Li2BaSe2 (P-3m1)

Li2BaSe2 was modelled from Li2SrSe2 (P-3m1; itself a constructed crystal) by replacing Sr by Ba.

r2SCAN: meta-GGA DFT (VASP), gave the structure
HSE06: hybrid DFT (VASP), at the r2SCAN geometry
PBEsol: plane-wave DFT (Quantum ESPRESSO), relaxed for itself
PET-OMat-S: machine-learned potential, relaxed for itself

Computing times, on virtual CPUs of a shared Intel Xeon server
Method | k-points | One run
r2SCAN (VASP) | 6×6×3 | not given
PBEsol (Quantum ESPRESSO) | 6×6×3 | 90 s on 1 CPU
r2SCAN+rVV10 (VASP) | 6×6×3 | not given
TASK (VASP) | 6×6×3 | not given
HSE06 (VASP) | 4×4×2 | not given
DD-PBE0 (VASP) | 4×4×2 | not given
PET-OMat-S | n/a | under 1 s on 1 CPU
One run is the wall time to compute the 5-atom cell from scratch, at fixed geometry with those k-points, plus any analysis of its bands, orbitals and charges, which differs between methods. One run of DD-PBE0 (VASP) leaves out the run for its permittivity.

{"space_group": "P-3m1 (No. 164)", "abc_angstrom": [4.458, 4.458, 7.428], "angles": [90, 90, 120], "sites": [["Li", "2d", 0.3333, 0.6667, 0.3847], ["Se", "2d", 0.6667, 0.3333, 0.2703], ["Ba", "1a", 0, 0, 0]]}

Ba has 6 Se at 3.26 Å.

Band gap (eV): r2SCAN gives 2.95, HSE06 gives 3.42, PBEsol gives 2.43
Formation energy (eV/atom): r2SCAN gives −1.792, PBEsol gives −1.548, PET-OMat-S gives −1.549
Volume per atom (Å³): r2SCAN gives 25.57, PBEsol gives 24.82, PET-OMat-S gives 26.00
Mean static permittivity: PBEsol gives 10.4
Bulk modulus (GPa): PBEsol gives 36, PET-OMat-S gives 33
Harmonic-mean electron mass (m_e): r2SCAN gives 0.630, PBEsol gives 0.606
Harmonic-mean hole mass (m_e): r2SCAN gives 0.60, PBEsol gives 0.53
Long-wavelength refractive index: PBEsol gives 2.26
Shear modulus (GPa): PBEsol gives 23, PET-OMat-S gives 21

In r2SCAN the gap is indirect; the valence edge is mainly Se p; the conduction edge is mainly Ba d and Se p.

At 0 K, r2SCAN finds no imaginary vibration at the zone centre.